Relaxed structures: MnFeBr4

One point defect at a time was put into MnFeBr4: Fe vacancy; Br vacancy (next to 3 Fe); H interstitial. The perfect cell has 24 atoms. Its lattice was held, and the atoms relaxed.

A neutral Fe vacancy in MnFeBr4 (R-3m), 24-atom cell, spin-polarized, relaxed in r2SCAN+rVV10:
{"group": "R-3m", "cell": {"a": 7.539, "c": 37.475}, "sites": [["Br", "6c", 0, 0, 0.1252], ["Br", "6c", 0, 0, 0.2927], ["Br", "18h", 0.0001, 0.5, 0.1256], ["Br", "18h", 0.0147, 0.5073, 0.2959], ["Fe", "9e", 0, 0.5, 0], ["Mn", "3b", 0, 0, 0.5], ["Mn", "9d", 0, 0.5, 0.5]]}

A neutral Fe vacancy in MnFeBr4 (R-3m), 24-atom cell, spin-polarized, relaxed in rVV10:
{"group": "R-3m", "cell": {"a": 7.626, "c": 37.209}, "sites": [["Br", "6c", 0, 0, 0.1245], ["Br", "6c", 0, 0, 0.2915], ["Br", "18h", 0, 0.5, 0.125], ["Br", "18h", 0.0129, 0.5065, 0.295], ["Fe", "9e", 0, 0.5, 0], ["Mn", "3b", 0, 0, 0.5], ["Mn", "9d", 0, 0.5, 0.5]]}

A neutral Br vacancy (next to 3 Fe) in MnFeBr4 (R-3m), 24-atom cell, spin-polarized, relaxed in r2SCAN+rVV10 (doubtful: the cell, or its vacuum, may be too small for this result):
{"group": "R3m", "cell": {"a": 7.539, "c": 37.475}, "sites": [["Br", "3a", 0, 0, 0.3749], ["Br", "3a", 0, 0, 0.6254], ["Br", "3a", 0, 0, 0.7786], ["Br", "9b", 0.013, 0.5065, 0.8016], ["Br", "9b", 0.1689, 0.3377, 0.9579], ["Br", "9b", 0.1692, 0.3384, 0.5423], ["Br", "9b", 0.1694, 0.3389, 0.7063], ["Fe", "3a", 0, 0, 0.5002], ["Fe", "9b", 0.1038, 0.5519, 0.4977], ["Mn", "3a", 0, 0, 0.9973], ["Mn", "9b", 0.0015, 0.5008, 0.9998]]}

A neutral Br vacancy (next to 3 Fe) in MnFeBr4 (R-3m), 24-atom cell, spin-polarized, relaxed in rVV10 (doubtful: the cell, or its vacuum, may be too small for this result):
{"group": "R3m", "cell": {"a": 7.626, "c": 37.209}, "sites": [["Br", "3a", 0, 0, 0.2217], ["Br", "3a", 0, 0, 0.3749], ["Br", "3a", 0, 0, 0.6239], ["Br", "9b", 0.0029, 0.5015, 0.7903], ["Br", "9b", 0.0058, 0.5029, 0.3761], ["Br", "9b", 0.0072, 0.5036, 0.6262], ["Br", "9b", 0.1736, 0.3472, 0.5329], ["Fe", "3a", 0, 0, 0.5017], ["Fe", "9b", 0.2176, 0.4351, 0.8351], ["Mn", "3a", 0, 0, 0.0033], ["Mn", "9b", 0.1675, 0.335, 0.3331]]}

A neutral H interstitial in MnFeBr4 (R-3m), 24-atom cell, spin-polarized, relaxed in r2SCAN+rVV10 (doubtful: the cell, or its vacuum, may be too small for this result):
25
Lattice="3.7693 -6.5287 0 3.7693 6.5287 0 -3.7693 -2.1762 12.4918" pbc="T T T"
Mn 3.781 -6.463 0.013
Br 3.76 -4.289 1.526
Br 1.885 -1.039 1.525
Br 5.634 -1.041 1.522
Br 3.753 2.226 1.509
H 4.386 -1.757 3.379
Br 3.791 -2.107 4.645
Br 1.881 -5.395 4.667
Br 0.006 -2.104 4.665
Br 1.85 1.134 4.668
Fe -0.018 -4.299 6.243
Fe -1.312 -0.707 6.323
Fe 1.302 -0.683 6.332
Fe -0.004 1.539 6.328
Br 1.977 -3.165 7.451
Br 3.748 0.047 7.559
Br 1.882 3.334 7.56
Br -0.017 0.047 8.289
Br -0.009 -4.299 10.909
Br -1.922 -1.05 10.94
Br 1.902 -1.055 10.966
Br -0.013 2.263 10.965
Mn 1.866 -5.397 12.444
Mn -0.022 -2.126 12.444
Mn -1.89 -5.385 12.461

A neutral H interstitial in MnFeBr4 (R-3m), 24-atom cell, spin-polarized, relaxed in rVV10 (doubtful: the cell, or its vacuum, may be too small for this result):
25
Lattice="3.813 -6.6043 0 3.813 6.6043 0 -3.813 -2.2014 12.403" pbc="T T T"
Mn 3.825 -6.539 0.006
Br 3.797 -4.344 1.533
Br 1.9 -1.053 1.533
Br 5.692 -1.059 1.528
Br 3.792 2.248 1.515
H 4.438 -1.775 3.338
Br 1.894 -5.474 4.614
Br 0.008 -2.133 4.617
Br 3.816 -2.139 4.614
Br 1.899 1.181 4.627
Fe 1.339 -0.692 6.247
Fe -0.016 1.584 6.245
Fe 0.017 -4.331 6.317
Fe -1.395 -0.762 6.271
Br 2.033 -3.197 7.453
Br 3.813 0.037 7.551
Br 1.91 3.409 7.556
Br -0.004 0.054 8.212
Br -0.014 -4.353 10.795
Br -1.949 -1.065 10.826
Br 1.924 -1.074 10.854
Br -0.017 2.291 10.854
Mn 1.883 -5.464 12.344
Mn -0.028 -2.154 12.344
Mn -1.918 -5.451 12.364
